Relaxed structures: Fm-3m CaTe(100) on P63/mmc MoS2(0001)

5 cells of CaTe(100) on 12 of MoS2(0001), with [001] along [11-20]; the film is strained by +3.8% and −0.2% in the plane and −0.4% along its normal. The learned potential PET-MAD placed the film on the substrate, for up to three pairs of terminations. DFT then relaxed up to 6 Å on each side of the interface, with the rest of the substrate held and the rest of the film rigid, and the same atoms of each slab alone.

The interface (30 Ca, 48 Mo, 96 S and 30 Te atoms), relaxed in r2SCAN+rVV10:
204
Lattice="6.3495 0 0 -3.1748 16.4966 0 0 0 56" pbc="T T F"
S 1.586 0.918 7.614
S 4.761 0.918 7.614
S -0.001 3.667 7.614
S 3.174 3.667 7.614
S 1.586 6.417 7.614
S 4.761 6.417 7.614
S -0.001 9.166 7.614
S 3.174 9.166 7.614
S -1.589 11.916 7.614
S 1.586 11.916 7.614
S -0.001 14.665 7.614
S 3.174 14.665 7.614
Mo -0.002 1.833 9.17
Mo 3.173 1.833 9.17
Mo 1.585 4.583 9.17
Mo 4.76 4.583 9.17
Mo -0.002 7.332 9.17
Mo 3.173 7.332 9.17
Mo -1.59 10.082 9.17
Mo 1.585 10.082 9.17
Mo -0.002 12.831 9.17
Mo 3.173 12.831 9.17
Mo -1.59 15.58 9.17
Mo 1.585 15.58 9.17
S 1.585 0.918 10.726
S 4.76 0.918 10.726
S -0.002 3.668 10.726
S 3.173 3.668 10.726
S 1.585 6.417 10.726
S 4.76 6.417 10.726
S -0.002 9.167 10.726
S 3.173 9.167 10.726
S -1.589 11.916 10.726
S 1.585 11.916 10.726
S -0.002 14.665 10.726
S 3.173 14.665 10.726
S 0 1.833 13.775
S 3.175 1.833 13.775
S 1.587 4.582 13.775
S 4.762 4.582 13.775
S 0 7.332 13.775
S 3.175 7.332 13.775
S -1.587 10.081 13.775
S 1.587 10.081 13.775
S 0 12.831 13.775
S 3.175 12.831 13.775
S -1.587 15.58 13.775
S 1.587 15.58 13.775
Mo 1.587 0.916 15.331
Mo 4.762 0.916 15.331
Mo 0 3.666 15.331
Mo 3.175 3.666 15.331
Mo 1.587 6.415 15.331
Mo 4.762 6.415 15.331
Mo 0 9.165 15.331
Mo 3.175 9.165 15.331
Mo -1.587 11.914 15.331
Mo 1.587 11.914 15.331
Mo 0 14.664 15.331
Mo 3.175 14.664 15.331
S 0 1.833 16.887
S 3.175 1.833 16.887
S 1.587 4.582 16.887
S 4.762 4.582 16.887
S 0 7.332 16.887
S 3.175 7.332 16.887
S -1.587 10.081 16.887
S 1.587 10.081 16.887
S 0 12.831 16.887
S 3.175 12.831 16.887
S -1.587 15.58 16.887
S 1.587 15.58 16.887
S 1.587 0.916 19.977
S 4.762 0.916 19.977
S 0 3.666 19.977
S 3.175 3.666 19.977
S 1.587 6.415 19.977
S 4.762 6.415 19.977
S 0 9.165 19.977
S 3.175 9.165 19.977
S -1.587 11.914 19.977
S 1.587 11.914 19.977
S 0 14.664 19.977
S 3.175 14.664 19.977
Mo 0 1.833 21.532
Mo 3.175 1.833 21.532
Mo 1.587 4.582 21.532
Mo 4.762 4.582 21.532
Mo 0 7.332 21.532
Mo 3.175 7.332 21.532
Mo -1.587 10.081 21.532
Mo 1.587 10.081 21.532
Mo 0 12.831 21.532
Mo 3.175 12.831 21.532
Mo -1.587 15.58 21.532
Mo 1.587 15.58 21.532
S 1.587 0.916 23.088
S 4.762 0.916 23.088
S 0 3.666 23.088
S 3.175 3.666 23.088
S 1.587 6.415 23.088
S 4.762 6.415 23.088
S 0 9.165 23.088
S 3.175 9.165 23.088
S -1.587 11.914 23.088
S 1.587 11.914 23.088
S 0 14.664 23.088
S 3.175 14.664 23.088
S -0.01 1.828 26.118
S 3.188 1.841 26.14
S 1.596 4.582 26.126
S 4.755 4.595 26.147
S -0.003 7.335 26.147
S 3.17 12.82 26.142
S -1.578 15.567 26.123
S 1.58 15.582 26.149
S 3.182 7.34 26.154
S -1.586 10.079 26.154
S 1.588 10.081 26.161
S 0.009 12.828 26.157
Mo 1.587 0.915 27.661
Mo 4.767 0.919 27.706
Mo 0.003 3.663 27.671
Mo 3.172 3.669 27.703
Mo 1.589 6.411 27.688
Mo 4.766 6.42 27.713
Mo 0.001 9.161 27.711
Mo 3.175 9.168 27.713
Mo -1.587 11.917 27.697
Mo 1.591 11.911 27.719
Mo -0.002 14.663 27.71
Mo 3.178 14.664 27.679
S 0.021 1.835 29.219
S 1.574 4.575 29.227
S 3.184 12.846 29.248
S -1.598 15.595 29.221
S 3.158 1.829 29.261
S 4.777 4.578 29.268
S 0.015 7.32 29.256
S 3.165 7.332 29.271
S -1.584 10.093 29.265
S 1.585 10.071 29.276
S -0.005 12.828 29.277
S 1.6 15.578 29.272
Ca 2.292 1.856 32.622
Te 5.448 1.857 32.576
Ca -0.914 5.145 32.613
Te 2.276 5.166 32.573
Te -0.906 8.456 32.555
Ca 2.275 8.457 32.611
Ca -0.891 11.757 32.61
Te 2.278 11.754 32.563
Te -0.903 15.045 32.577
Ca 2.256 15.062 32.612
Te 2.272 1.857 35.736
Ca 5.447 1.856 35.727
Te -0.9 5.156 35.733
Ca 2.275 5.16 35.725
Ca -0.903 8.456 35.715
Te 2.272 8.456 35.731
Te -0.901 11.753 35.73
Ca 2.274 11.755 35.718
Ca -0.901 15.05 35.726
Te 2.274 15.055 35.733
Ca 2.273 1.856 38.886
Te 5.448 1.856 38.886
Ca -0.901 5.156 38.886
Te 2.273 5.156 38.886
Te -0.901 8.455 38.886
Ca 2.273 8.455 38.886
Ca -0.901 11.754 38.886
Te 2.273 11.754 38.886
Te -0.901 15.054 38.886
Ca 2.273 15.054 38.886
Te 2.273 1.856 42.053
Ca 5.448 1.856 42.053
Te -0.901 5.156 42.053
Ca 2.273 5.156 42.053
Ca -0.901 8.455 42.053
Te 2.273 8.455 42.053
Te -0.901 11.754 42.053
Ca 2.273 11.754 42.053
Ca -0.901 15.054 42.053
Te 2.273 15.054 42.053
Ca 2.281 1.862 45.241
Te 5.453 1.859 45.19
Ca -0.893 5.162 45.241
Te 2.278 5.158 45.19
Te -0.896 8.457 45.19
Ca 2.281 8.461 45.241
Ca -0.894 11.76 45.241
Te 2.278 11.757 45.19
Te -0.896 15.056 45.19
Ca 2.281 15.059 45.241
Ca 5.454 1.858 48.266
Ca 2.279 5.158 48.266
Ca -0.896 8.457 48.266
Ca 2.279 11.756 48.266
Ca -0.896 15.056 48.266
Te 2.278 1.859 48.425
Te -0.897 5.158 48.425
Te 2.278 8.457 48.425
Te -0.897 11.757 48.425
Te 2.278 15.056 48.425

The strained slab of Fm-3m CaTe(100) alone (30 Ca and 30 Te atoms), relaxed in r2SCAN+rVV10:
60
Lattice="6.3495 0 0 -3.1748 16.4966 0 0 0 30.24" pbc="T T F"
Te 5.446 1.86 7.167
Te 2.275 5.159 7.167
Te -0.896 8.459 7.166
Te 2.274 11.758 7.166
Te -0.903 15.057 7.166
Ca 2.273 1.855 7.328
Ca -0.898 5.156 7.327
Ca 2.28 8.454 7.331
Ca -0.899 11.753 7.328
Ca 2.273 15.055 7.328
Ca 5.447 1.857 10.346
Ca 2.274 5.156 10.346
Ca -0.898 8.455 10.346
Ca 2.274 11.755 10.345
Ca -0.902 15.054 10.346
Te 2.272 1.86 10.398
Te -0.901 5.158 10.398
Te 2.276 8.458 10.398
Te -0.902 11.757 10.398
Te 2.272 15.056 10.398
Ca 2.271 1.857 13.535
Te 5.446 1.857 13.535
Ca -0.904 5.156 13.535
Te 2.271 5.156 13.535
Te -0.904 8.456 13.535
Ca 2.271 8.456 13.535
Ca -0.904 11.755 13.535
Te 2.271 11.755 13.535
Te -0.904 15.054 13.535
Ca 2.271 15.054 13.535
Te 2.271 1.857 16.702
Ca 5.446 1.857 16.702
Te -0.904 5.156 16.702
Ca 2.271 5.156 16.702
Ca -0.904 8.456 16.702
Te 2.271 8.456 16.702
Te -0.904 11.755 16.702
Ca 2.271 11.755 16.702
Ca -0.904 15.054 16.702
Te 2.271 15.054 16.702
Te 5.451 1.859 19.84
Te 2.276 5.159 19.84
Te -0.899 8.458 19.84
Te 2.276 11.757 19.84
Te -0.899 15.056 19.84
Ca 2.279 1.863 19.89
Ca -0.896 5.162 19.89
Ca 2.279 8.461 19.89
Ca -0.896 11.761 19.89
Ca 2.279 15.06 19.89
Ca 5.451 1.859 22.915
Ca 2.277 5.158 22.915
Ca -0.898 8.457 22.915
Ca 2.277 11.757 22.915
Ca -0.898 15.056 22.915
Te 2.275 1.859 23.074
Te -0.899 5.159 23.074
Te 2.275 8.458 23.074
Te -0.899 11.757 23.074
Te 2.275 15.057 23.074
